Relaxed structures: amorphous Al0.6Hf0.4O1.03N0.44 on 4H-SiC

The learned potential PET-MAD made the insulator by melting and quenching. DFT then relaxed each cell, the stacks only partly.

A periodic stack with two interfaces, and hydrogen caps where the channel is cut (Al27C120H24Hf18N23O54Si120), relaxed in r2SCAN:
386
Lattice="9.2284 5.328 0 -9.2284 5.328 0 0 0 44.2771" pbc="T T T"
Si -9.195 5.343 0.041
Si -6.143 5.349 0.009
Si 3.083 5.383 0.042
Si 6.166 5.364 0.048
Si -4.594 7.972 0.002
Si -4.564 2.688 0.058
Si 1.554 8.05 0.059
C -3.027 1.804 0.638
C 0.044 1.792 0.603
C -4.58 4.476 0.557
C -1.508 4.49 0.604
C 1.543 4.479 0.587
C 4.624 4.455 0.599
C 7.699 4.474 0.615
C -3.052 7.112 0.605
C 0.006 7.162 0.609
C -7.668 4.474 0.668
C -6.13 7.111 0.651
C 3.097 7.155 0.657
Si -3.062 1.78 2.519
Si 0.007 1.78 2.499
Si -7.685 4.448 2.538
Si 1.534 4.444 2.5
Si 4.616 4.439 2.51
Si 7.689 4.444 2.516
Si -4.603 4.451 2.488
Si -1.534 4.453 2.487
Si -6.151 7.101 2.52
Si -3.069 7.096 2.491
Si -0.005 7.11 2.507
Si 3.079 7.114 2.534
C -1.538 0.888 3.142
C 1.538 0.888 3.142
C -6.152 3.552 3.142
C -3.076 3.552 3.142
C 0 3.552 3.142
C 3.076 3.552 3.142
C 6.152 3.552 3.142
C -4.614 6.216 3.142
C -1.538 6.216 3.142
C 1.538 6.216 3.142
C 4.614 6.216 3.142
C 0 8.88 3.142
Si -1.538 0.888 5.036
Si 1.538 0.888 5.036
Si -6.152 3.552 5.036
Si -3.076 3.552 5.036
Si 0 3.552 5.036
Si 3.076 3.552 5.036
Si 6.152 3.552 5.036
Si -4.614 6.216 5.036
Si -1.538 6.216 5.036
Si 1.538 6.216 5.036
Si 4.614 6.216 5.036
Si 0 8.88 5.036
C -3.076 1.776 5.666
C 0 1.776 5.666
C 3.076 1.776 5.666
C -7.69 4.44 5.666
C -4.614 4.44 5.666
C -1.538 4.44 5.666
C 1.538 4.44 5.666
C 4.614 4.44 5.666
C 7.69 4.44 5.666
C -3.076 7.104 5.666
C 0 7.104 5.666
C 3.076 7.104 5.666
Si -3.076 1.776 7.554
Si 0 1.776 7.554
Si 3.076 1.776 7.554
Si -7.69 4.44 7.554
Si -4.614 4.44 7.554
Si -1.538 4.44 7.554
Si 1.538 4.44 7.554
Si 4.614 4.44 7.554
Si 7.69 4.44 7.554
Si -3.076 7.104 7.554
Si 0 7.104 7.554
Si 3.076 7.104 7.554
C 0 0 8.178
C -4.614 2.664 8.178
C -1.538 2.664 8.178
C 1.538 2.664 8.178
C 4.614 2.664 8.178
C -6.152 5.328 8.178
C -3.076 5.328 8.178
C 0 5.328 8.178
C 3.076 5.328 8.178
C 6.152 5.328 8.178
C -1.538 7.992 8.178
C 1.538 7.992 8.178
Si 0 0 10.071
Si -4.614 2.664 10.071
Si -1.538 2.664 10.071
Si 1.538 2.664 10.071
Si 4.614 2.664 10.071
Si -6.152 5.328 10.071
Si -3.076 5.328 10.071
Si 0 5.328 10.071
Si 3.076 5.328 10.071
Si 6.152 5.328 10.071
Si -1.538 7.992 10.071
Si 1.538 7.992 10.071
C -3.076 1.776 10.702
C 0 1.776 10.702
C 3.076 1.776 10.702
C -7.69 4.44 10.702
C -4.614 4.44 10.702
C -1.538 4.44 10.702
C 1.538 4.44 10.702
C 4.614 4.44 10.702
C 7.69 4.44 10.702
C -3.076 7.104 10.702
C 0 7.104 10.702
C 3.076 7.104 10.702
H -3.076 1.776 11.772
H 0 1.776 11.772
H 3.076 1.776 11.772
H -7.69 4.44 11.772
H -4.614 4.44 11.772
H -1.538 4.44 11.772
H 1.538 4.44 11.772
H 4.614 4.44 11.772
H 7.69 4.44 11.772
H -3.076 7.104 11.772
H 0 7.104 11.772
H 3.076 7.104 11.772
H -3.076 1.776 15.632
H 0 1.776 15.632
H 3.076 1.776 15.632
H -7.69 4.44 15.632
H -4.614 4.44 15.632
H -1.538 4.44 15.632
H 1.538 4.44 15.632
H 4.614 4.44 15.632
H 7.69 4.44 15.632
H -3.076 7.104 15.632
H 0 7.104 15.632
H 3.076 7.104 15.632
C -3.076 1.776 16.702
C 0 1.776 16.702
C 3.076 1.776 16.702
C -7.69 4.44 16.702
C -4.614 4.44 16.702
C -1.538 4.44 16.702
C 1.538 4.44 16.702
C 4.614 4.44 16.702
C 7.69 4.44 16.702
C -3.076 7.104 16.702
C 0 7.104 16.702
C 3.076 7.104 16.702
Si 0 0 17.333
Si -4.614 2.664 17.333
Si -1.538 2.664 17.333
Si 1.538 2.664 17.333
Si 4.614 2.664 17.333
Si -6.152 5.328 17.333
Si -3.076 5.328 17.333
Si 0 5.328 17.333
Si 3.076 5.328 17.333
Si 6.152 5.328 17.333
Si -1.538 7.992 17.333
Si 1.538 7.992 17.333
C 0 0 19.227
C -4.614 2.664 19.227
C -1.538 2.664 19.227
C 1.538 2.664 19.227
C 4.614 2.664 19.227
C -6.152 5.328 19.227
C -3.076 5.328 19.227
C 0 5.328 19.227
C 3.076 5.328 19.227
C 6.152 5.328 19.227
C -1.538 7.992 19.227
C 1.538 7.992 19.227
Si -3.076 1.776 19.85
Si 0 1.776 19.85
Si 3.076 1.776 19.85
Si -7.69 4.44 19.85
Si -4.614 4.44 19.85
Si -1.538 4.44 19.85
Si 1.538 4.44 19.85
Si 4.614 4.44 19.85
Si 7.69 4.44 19.85
Si -3.076 7.104 19.85
Si 0 7.104 19.85
Si 3.076 7.104 19.85
C -3.076 1.776 21.738
C 0 1.776 21.738
C 3.076 1.776 21.738
C -7.69 4.44 21.738
C -4.614 4.44 21.738
C -1.538 4.44 21.738
C 1.538 4.44 21.738
C 4.614 4.44 21.738
C 7.69 4.44 21.738
C -3.076 7.104 21.738
C 0 7.104 21.738
C 3.076 7.104 21.738
Si -1.538 0.888 22.369
Si 1.538 0.888 22.369
Si -6.152 3.552 22.369
Si -3.076 3.552 22.369
Si 0 3.552 22.369
Si 3.076 3.552 22.369
Si 6.152 3.552 22.369
Si -4.614 6.216 22.369
Si -1.538 6.216 22.369
Si 1.538 6.216 22.369
Si 4.614 6.216 22.369
Si 0 8.88 22.369
C -1.538 0.888 24.262
C 1.538 0.888 24.262
C -6.152 3.552 24.262
C -3.076 3.552 24.262
C 0 3.552 24.262
C 3.076 3.552 24.262
C 6.152 3.552 24.262
C -4.614 6.216 24.262
C -1.538 6.216 24.262
C 1.538 6.216 24.262
C 4.614 6.216 24.262
C 0 8.88 24.262
Si -0.002 1.762 24.889
Si -4.614 4.434 24.907
Si -1.548 4.445 24.873
Si 1.53 4.421 24.869
Si 4.617 4.433 24.885
Si -6.158 7.1 24.889
Si -3.075 7.094 24.927
Si -0.001 7.1 24.878
Si 3.077 7.1 24.884
Si 6.147 7.101 24.905
Si -1.538 9.761 24.9
Si 1.525 9.763 24.927
C -1.569 4.444 26.74
C 1.498 4.369 26.74
C -0.034 1.728 26.773
C -4.637 4.403 26.801
C 4.608 4.407 26.768
C -6.18 7.071 26.757
C -0.007 7.073 26.759
C 3.066 7.059 26.762
C 6.141 7.082 26.824
C -1.549 9.726 26.795
C -3.077 7.069 26.857
C 1.492 9.733 26.893
Si -1.537 2.686 27.34
Si 3.036 5.248 27.307
Si -0.017 5.297 27.308
Si 1.494 2.584 27.431
Si -6.166 5.308 27.392
Si 6.146 5.272 27.403
Si 1.53 7.91 27.418
Si -4.641 7.957 27.422
Si -1.52 7.955 27.437
Si -3.105 5.273 27.511
Si 9.153 5.32 27.497
Si 4.579 7.952 27.457
O 2.843 5.183 28.932
O 4.452 2.609 29.016
O -1.361 2.894 28.96
O 6.24 5.232 29.049
O -0.022 5.301 28.996
O -6.078 5.392 29.039
O 1.58 7.613 29.057
O -1.252 8.016 29.074
N 1.424 2.505 29.179
N -3.083 5.045 29.239
O 8.896 5.469 29.193
N 4.472 7.845 29.216
Al 3.12 1.984 29.94
Al 2.969 6.727 29.911
Al 1.487 4.245 30.033
Al -1.425 4.63 29.994
Al -0.307 1.87 30.082
Al 5.703 6.58 30.05
Al -1.263 9.405 30.228
Hf -4.704 4.47 30.303
Al 0.238 6.998 30.323
O -1.979 1.538 30.918
O -0.169 3.606 31.017
O 4.328 6.076 30.993
O 0.228 8.701 31.007
N 1.593 5.84 31.084
O 2.792 3.411 31.178
O -1.195 6.064 31.214
O -5.461 6.28 31.248
O -2.333 8.979 31.638
O -3.493 3.631 31.925
Al 3.203 5.106 31.906
O 0.457 0.606 32.161
Al 1.182 9.581 32.264
Al -2.368 2.262 32.5
N -6.225 3.703 32.519
Hf 0.145 4.607 32.919
Hf -2.191 7.022 32.907
Hf 3.512 2.103 32.979
O 4.438 4.13 32.986
Al 6.229 4.511 33.057
Al -4.604 4.338 33.207
O 6.337 6.182 33.326
O 2.848 6.061 33.404
N -3.981 6.152 33.471
O 0.641 8.497 33.633
N -1.176 3.09 33.669
Al 2.304 7.726 33.783
N 1.759 3.609 33.852
O -0.785 6.065 33.898
Hf 0.476 1.551 34.031
O -6.846 6.182 34.012
Al 3.344 4.657 34.374
N -2.325 8.606 34.366
O -4.123 3.901 34.934
N 4.004 2.617 35.109
Al -2.31 3.338 35.219
O 0.098 10.577 35.314
Hf -0.485 8.621 35.388
N 2.359 7.47 35.603
O 4.352 5.225 35.711
Hf -4.825 5.99 35.695
O 0.572 2.274 35.986
O -2.84 1.892 36.058
Hf 5.624 3.535 36.172
Hf 2.413 2.884 36.425
O -1.586 4.39 36.431
Hf 4.202 7.235 36.478
Al 0.678 0.584 36.895
Al 1.38 6.438 36.891
N -6.565 6.178 37.036
N -3.479 6.753 37.032
N -0.353 7.173 36.987
N 7.329 4.239 37.075
Al -1.784 5.968 37.349
Al 6.989 6.099 37.352
N 1.467 4.46 37.483
O 4.133 3.425 37.737
O 2.823 6.583 37.93
N -0.643 1.413 37.964
Hf -0.374 3.585 37.991
O 0.873 9.746 38.006
O -5.047 3.453 38.054
O 5.396 6.294 38.145
Hf -0.829 8.715 38.743
Hf -6.418 4.781 38.769
Al -4.285 7.469 38.83
O -1.361 5.103 38.881
Hf 3.096 4.854 39.037
Al 4.834 7.551 39.28
O -2.638 7.642 39.598
Al -0.136 0.993 39.693
O -5.109 6.08 39.652
O 0.038 2.775 39.901
O 3.866 3.242 40.117
O -3.206 2.965 40.241
N 8.115 4.854 40.154
O -0.007 7.307 40.214
N 3.801 6.447 40.338
O 1.548 4.977 40.352
O -7.666 5.925 40.376
O 2.265 8.82 40.357
Hf 1.809 6.875 41.085
Hf -1.773 6.663 41.173
Hf -5.989 7.162 41.366
Hf 0.292 3.7 41.595
Al -7.657 4.548 41.672
Al -2.956 3.533 41.82
Al 7.677 4.542 41.849
Al 4.655 6.234 41.901
N -2.919 5.317 42.37
N 1.702 2.688 42.524
N -1.375 2.853 42.524
N -1.658 8.151 42.506
O -6.318 5.348 42.62
O 6.154 5.39 42.589
O 0.072 5.588 42.553
O 0.039 10.454 42.648
O -4.365 2.564 42.669
O 3.165 5.641 42.697
O -4.672 7.803 42.671
O 1.588 8.21 42.684
Si -3.021 5.371 44.11
Si -1.461 2.716 44.214
Si 1.598 2.677 44.238
Si -1.559 8.029 44.212
Si 0.008 5.413 44.254

A periodic stack with two interfaces, and hydrogen caps where the channel is cut (Al27C120H24Hf18N23O54Si120), relaxed in r2SCAN:
386
Lattice="9.2284 5.328 0 -9.2284 5.328 0 0 0 45.0656" pbc="T T T"
Si -0.011 0.015 0.046
Si 4.566 2.667 0.04
Si -6.15 5.327 0.015
Si -0.044 5.348 0
Si 3.03 5.337 -0.003
Si 1.512 7.976 0.005
Si 4.606 7.972 0.053
C -0.027 1.788 0.635
C 3.03 1.778 0.608
C -4.619 4.449 0.641
C 1.492 4.444 0.61
C 4.572 4.439 0.6
C 7.678 4.449 0.635
C -1.571 4.455 0.584
C -3.104 7.132 0.614
C -0.037 7.108 0.616
C 3.046 7.093 0.646
C 1.539 9.765 0.623
C 6.137 7.079 0.657
Si -0.006 1.778 2.516
Si 3.065 1.775 2.515
Si -4.611 4.441 2.519
Si -1.545 4.443 2.499
Si 1.528 4.441 2.51
Si 4.609 4.442 2.503
Si 7.686 4.441 2.507
Si -3.078 7.111 2.508
Si -0.007 7.105 2.508
Si 3.07 7.098 2.52
Si 6.154 7.094 2.516
Si 1.542 9.764 2.513
C -1.538 0.888 3.142
C 1.538 0.888 3.142
C -6.152 3.552 3.142
C -3.076 3.552 3.142
C 0 3.552 3.142
C 3.076 3.552 3.142
C 6.152 3.552 3.142
C -4.614 6.216 3.142
C -1.538 6.216 3.142
C 1.538 6.216 3.142
C 4.614 6.216 3.142
C 0 8.88 3.142
Si -1.538 0.888 5.036
Si 1.538 0.888 5.036
Si -6.152 3.552 5.036
Si -3.076 3.552 5.036
Si 0 3.552 5.036
Si 3.076 3.552 5.036
Si 6.152 3.552 5.036
Si -4.614 6.216 5.036
Si -1.538 6.216 5.036
Si 1.538 6.216 5.036
Si 4.614 6.216 5.036
Si 0 8.88 5.036
C -3.076 1.776 5.666
C 0 1.776 5.666
C 3.076 1.776 5.666
C -7.69 4.44 5.666
C -4.614 4.44 5.666
C -1.538 4.44 5.666
C 1.538 4.44 5.666
C 4.614 4.44 5.666
C 7.69 4.44 5.666
C -3.076 7.104 5.666
C 0 7.104 5.666
C 3.076 7.104 5.666
Si -3.076 1.776 7.554
Si 0 1.776 7.554
Si 3.076 1.776 7.554
Si -7.69 4.44 7.554
Si -4.614 4.44 7.554
Si -1.538 4.44 7.554
Si 1.538 4.44 7.554
Si 4.614 4.44 7.554
Si 7.69 4.44 7.554
Si -3.076 7.104 7.554
Si 0 7.104 7.554
Si 3.076 7.104 7.554
C 0 0 8.178
C -4.614 2.664 8.178
C -1.538 2.664 8.178
C 1.538 2.664 8.178
C 4.614 2.664 8.178
C -6.152 5.328 8.178
C -3.076 5.328 8.178
C 0 5.328 8.178
C 3.076 5.328 8.178
C 6.152 5.328 8.178
C -1.538 7.992 8.178
C 1.538 7.992 8.178
Si 0 0 10.071
Si -4.614 2.664 10.071
Si -1.538 2.664 10.071
Si 1.538 2.664 10.071
Si 4.614 2.664 10.071
Si -6.152 5.328 10.071
Si -3.076 5.328 10.071
Si 0 5.328 10.071
Si 3.076 5.328 10.071
Si 6.152 5.328 10.071
Si -1.538 7.992 10.071
Si 1.538 7.992 10.071
C -3.076 1.776 10.702
C 0 1.776 10.702
C 3.076 1.776 10.702
C -7.69 4.44 10.702
C -4.614 4.44 10.702
C -1.538 4.44 10.702
C 1.538 4.44 10.702
C 4.614 4.44 10.702
C 7.69 4.44 10.702
C -3.076 7.104 10.702
C 0 7.104 10.702
C 3.076 7.104 10.702
H -3.076 1.776 11.772
H 0 1.776 11.772
H 3.076 1.776 11.772
H -7.69 4.44 11.772
H -4.614 4.44 11.772
H -1.538 4.44 11.772
H 1.538 4.44 11.772
H 4.614 4.44 11.772
H 7.69 4.44 11.772
H -3.076 7.104 11.772
H 0 7.104 11.772
H 3.076 7.104 11.772
H -3.076 1.776 15.632
H 0 1.776 15.632
H 3.076 1.776 15.632
H -7.69 4.44 15.632
H -4.614 4.44 15.632
H -1.538 4.44 15.632
H 1.538 4.44 15.632
H 4.614 4.44 15.632
H 7.69 4.44 15.632
H -3.076 7.104 15.632
H 0 7.104 15.632
H 3.076 7.104 15.632
C -3.076 1.776 16.702
C 0 1.776 16.702
C 3.076 1.776 16.702
C -7.69 4.44 16.702
C -4.614 4.44 16.702
C -1.538 4.44 16.702
C 1.538 4.44 16.702
C 4.614 4.44 16.702
C 7.69 4.44 16.702
C -3.076 7.104 16.702
C 0 7.104 16.702
C 3.076 7.104 16.702
Si 0 0 17.333
Si -4.614 2.664 17.333
Si -1.538 2.664 17.333
Si 1.538 2.664 17.333
Si 4.614 2.664 17.333
Si -6.152 5.328 17.333
Si -3.076 5.328 17.333
Si 0 5.328 17.333
Si 3.076 5.328 17.333
Si 6.152 5.328 17.333
Si -1.538 7.992 17.333
Si 1.538 7.992 17.333
C 0 0 19.227
C -4.614 2.664 19.227
C -1.538 2.664 19.227
C 1.538 2.664 19.227
C 4.614 2.664 19.227
C -6.152 5.328 19.227
C -3.076 5.328 19.227
C 0 5.328 19.227
C 3.076 5.328 19.227
C 6.152 5.328 19.227
C -1.538 7.992 19.227
C 1.538 7.992 19.227
Si -3.076 1.776 19.85
Si 0 1.776 19.85
Si 3.076 1.776 19.85
Si -7.69 4.44 19.85
Si -4.614 4.44 19.85
Si -1.538 4.44 19.85
Si 1.538 4.44 19.85
Si 4.614 4.44 19.85
Si 7.69 4.44 19.85
Si -3.076 7.104 19.85
Si 0 7.104 19.85
Si 3.076 7.104 19.85
C -3.076 1.776 21.738
C 0 1.776 21.738
C 3.076 1.776 21.738
C -7.69 4.44 21.738
C -4.614 4.44 21.738
C -1.538 4.44 21.738
C 1.538 4.44 21.738
C 4.614 4.44 21.738
C 7.69 4.44 21.738
C -3.076 7.104 21.738
C 0 7.104 21.738
C 3.076 7.104 21.738
Si -1.538 0.888 22.369
Si 1.538 0.888 22.369
Si -6.152 3.552 22.369
Si -3.076 3.552 22.369
Si 0 3.552 22.369
Si 3.076 3.552 22.369
Si 6.152 3.552 22.369
Si -4.614 6.216 22.369
Si -1.538 6.216 22.369
Si 1.538 6.216 22.369
Si 4.614 6.216 22.369
Si 0 8.88 22.369
C -1.538 0.888 24.262
C 1.538 0.888 24.262
C -6.152 3.552 24.262
C -3.076 3.552 24.262
C 0 3.552 24.262
C 3.076 3.552 24.262
C 6.152 3.552 24.262
C -4.614 6.216 24.262
C -1.538 6.216 24.262
C 1.538 6.216 24.262
C 4.614 6.216 24.262
C 0 8.88 24.262
Si -1.537 9.76 24.847
Si -3.073 1.784 24.885
Si 0.011 1.787 24.879
Si 3.078 1.782 24.901
Si -4.607 4.439 24.921
Si -1.54 4.441 24.904
Si 1.548 4.445 24.899
Si 4.614 4.435 24.857
Si -3.076 7.09 24.89
Si 0.006 7.094 24.93
Si 3.075 7.105 24.901
Si 1.551 9.757 24.887
C 4.644 4.425 26.704
C -3.069 7.081 26.749
C -3.038 1.774 26.77
C 3.08 1.795 26.782
C -7.649 4.422 26.834
C -4.591 4.427 26.812
C -1.51 4.425 26.776
C 1.573 4.462 26.783
C 0.02 7.093 26.842
C 3.096 7.109 26.781
C -1.51 9.758 26.755
C 0.048 1.794 26.861
Si -9.191 5.314 27.099
Si 3.139 5.338 27.347
Si 6.166 5.314 27.308
Si -1.523 2.673 27.431
Si -4.593 7.984 27.355
Si -1.545 7.956 27.401
Si 4.638 7.967 27.396
Si 1.611 2.729 27.483
Si -3.034 5.313 27.474
Si 0.015 5.306 27.45
Si -6.109 5.366 27.482
Si 1.566 7.958 27.555
O 6.1 5.213 28.93
O 4.595 2.672 29.011
O 3.37 5.311 28.986
O -1.743 8.029 28.982
O -1.437 2.711 29.084
O 1.607 3.019 29.138
O -0.005 5.159 29.079
O 4.758 7.738 29.053
N -3.017 5.297 29.18
N -6.044 5.474 29.153
N 1.684 7.98 29.24
Al 4.853 6.023 29.95
Al -4.486 6.218 29.993
Al -2.914 8.883 30.023
Al -0.074 3.578 30.092
Al 3.026 3.892 30.177
Hf -3.12 3.49 30.469
Hf -6.503 3.998 30.47
Al -1.801 6.121 30.596
Al 1.135 6.802 30.57
O 4.716 4.451 30.89
O 7.505 4.586 30.9
O 1.877 5.089 31.031
N -3.268 7.231 31.12
O -4.637 4.576 31.168
O -0.422 6.881 31.211
N -1.438 4.249 31.314
O 5.471 6.971 31.348
O 0.302 2.244 31.368
O 3.142 2.564 31.461
N -7.658 5.145 31.736
Hf 8.652 5.589 31.933
Al 1.836 1.618 32.058
N 2.113 7.568 32.152
Hf 4.979 2.958 32.503
Al 2.121 5.754 32.697
O -1.632 1.592 33.088
Al 1.597 9.086 33.062
Hf -0.816 3.634 33.245
Hf 5.516 6.364 33.394
O -0.112 9.51 33.42
O 0.988 4.59 33.582
O 3.542 5.127 33.562
N 6.138 4.284 33.663
O 1.526 1.868 33.797
O -1.944 5.12 33.864
O -4.294 2.784 33.957
N -4.45 7.272 34.294
O -6.755 4.473 34.523
Hf -1.41 9.746 34.896
Hf 2.368 3.724 34.952
Hf -2.958 6.102 35.13
Al 5.377 3.421 35.232
Al -5.285 3.557 35.153
Al -7.605 5.996 35.15
O -0.795 3.194 35.43
O 6.611 6.058 35.412
N -2.179 8.097 35.876
N 0.068 0.138 36.088
O 4.12 4.176 36.123
O -4.209 4.75 36.059
O 2.278 1.949 36.188
O 3.474 7.634 36.215
N 1.609 4.668 36.577
Hf -1.471 1.717 36.665
Al -0.174 4.322 36.766
N -1.68 5.427 37.098
Al -3.187 4.419 37.508
O -3.204 2.603 37.589
Al 3.194 4.644 37.554
Al 1.7 2.284 37.84
Hf -1.675 7.446 37.802
Al 4.121 7.541 37.773
Al 0.299 10.209 37.841
O -0.012 2.844 37.852
O 7.945 5.665 38.32
O -7.56 5.897 38.468
O 0.127 8.526 38.503
O 4 5.904 38.559
O 3.03 3.205 38.652
N -3.317 7.723 38.66
N 3.016 8.479 38.907
O -3.934 4.682 39.054
Hf -6.086 4.983 39.624
Al 4.558 2.835 39.759
Al 1.423 8.041 39.815
Hf 7.448 6.086 40.17
Al 4.234 6.085 40.375
Al -3.334 3.847 40.512
O -0.323 1.81 40.791
N 5.775 7.249 40.779
N 1.662 9.549 40.938
N 4.594 4.341 40.959
O -5.753 7.123 41
O -1.761 4.478 41.096
O 2.775 6.886 41.117
O 0.149 7.099 41.079
O -1.641 9.694 41.097
O -4.706 4.69 41.341
O 1.382 4.515 41.378
O -3.281 7.298 41.444
Hf -0.269 3.289 42.073
Hf 2.996 3.576 42.092
Hf -1.631 6.392 42.056
Al 6.164 3.789 42.207
Hf 0.063 9.191 42.243
Al 1.481 6.178 42.295
Hf 3.179 8.711 42.349
Al -4.649 6.274 42.37
Al 6.052 7.038 42.764
N -1.639 2.612 43.348
N 6.081 5.291 43.306
O -0.08 5.408 43.338
N 1.498 7.927 43.337
N -1.559 8.086 43.286
O 4.437 2.609 43.414
O 1.415 2.745 43.377
O -5.973 5.317 43.416
O 2.818 5.269 43.398
O -3.158 5.584 43.391
N 4.62 7.917 43.435
O -9.123 5.326 43.486
Si -1.585 2.649 45.05
Si 6.134 5.307 45.002
Si -1.559 8.032 45.017
Si 1.478 2.664 45.055
Si -3.112 5.36 45.053
